Relaxed surfaces of IrAl (Pm-3m)

Miller indices refer to the conventional cell with roughly a = 3.0 Å. A slab's termination, or an adsorbate's site, needn't be the most stable one. Unless it was free, the lattice is the bulk crystal's, which may come from another functional.

A (100) slab with Al4 beyond the crystal's formula (12 Al and 8 Ir atoms), relaxed in r2SCAN:
20
Lattice="4.2327 0 0 0 4.2327 0 0 0 29.2847" pbc="T T F"
Al 2.116 0 7.334
Al 0 2.116 7.334
Ir 2.116 2.116 8.595
Al 2.116 0 10.089
Al 0 2.116 10.089
Ir 0 0 11.629
Ir 2.116 2.116 11.619
Al 2.116 0 13.127
Al 0 2.116 13.127
Ir 0 0 14.642
Ir 2.116 2.116 14.642
Al 2.116 0 16.158
Al 0 2.116 16.158
Ir 0 0 17.656
Ir 2.116 2.116 17.666
Al 2.116 0 19.196
Al 0 2.116 19.196
Ir 2.116 2.116 20.69
Al 2.116 0 21.95
Al 0 2.116 21.95

A (100) slab with Al beyond the crystal's formula (5 Al and 4 Ir atoms), relaxed in r2SCAN:
9
Lattice="2.9929 0 0 0 2.9929 0 0 0 26.2918" pbc="T T F"
Al 1.496 1.496 7.048
Ir 0 0 8.524
Al 1.496 1.496 10.102
Ir 0 0 11.63
Al 1.496 1.496 13.146
Ir 0 0 14.662
Al 1.496 1.496 16.19
Ir 0 0 17.768
Al 1.496 1.496 19.244

A (100) slab (10 Al and 10 Ir atoms), relaxed in r2SCAN:
20
Lattice="4.2327 0 0 0 4.2327 0 0 0 29.2847" pbc="T T F"
Al 2.116 0 7.376
Ir 0 0 8.675
Ir 2.116 2.116 8.675
Al 0 2.116 10.005
Al 2.116 0 10.141
Ir 0 0 11.667
Ir 2.116 2.116 11.667
Al 2.116 0 13.135
Al 0 2.116 13.121
Ir 0 0 14.642
Ir 2.116 2.116 14.642
Al 2.116 0 16.15
Al 0 2.116 16.163
Ir 0 0 17.617
Ir 2.116 2.116 17.617
Al 2.116 0 19.144
Al 0 2.116 19.279
Ir 0 0 20.609
Ir 2.116 2.116 20.609
Al 2.116 0 21.909

A (100) slab (10 Al and 10 Ir atoms), relaxed in r2SCAN:
20
Lattice="2.9929 0 0 0 5.9859 0 0 0 29.2847" pbc="T T F"
Ir 0 0 7.348
Al 1.496 1.492 8.59
Al 1.496 4.494 8.59
Ir 0 2.993 10.085
Ir 0 0 10.216
Al 1.496 1.511 11.623
Al 1.496 4.475 11.623
Ir 0 2.993 13.147
Ir 0 0 13.154
Al 1.496 1.493 14.642
Al 1.496 4.493 14.642
Ir 0 0 16.131
Ir 0 2.993 16.138
Al 1.496 1.511 17.662
Al 1.496 4.475 17.662
Ir 0 0 19.069
Ir 0 2.993 19.2
Al 1.496 1.492 20.694
Al 1.496 4.494 20.694
Ir 0 0 21.937
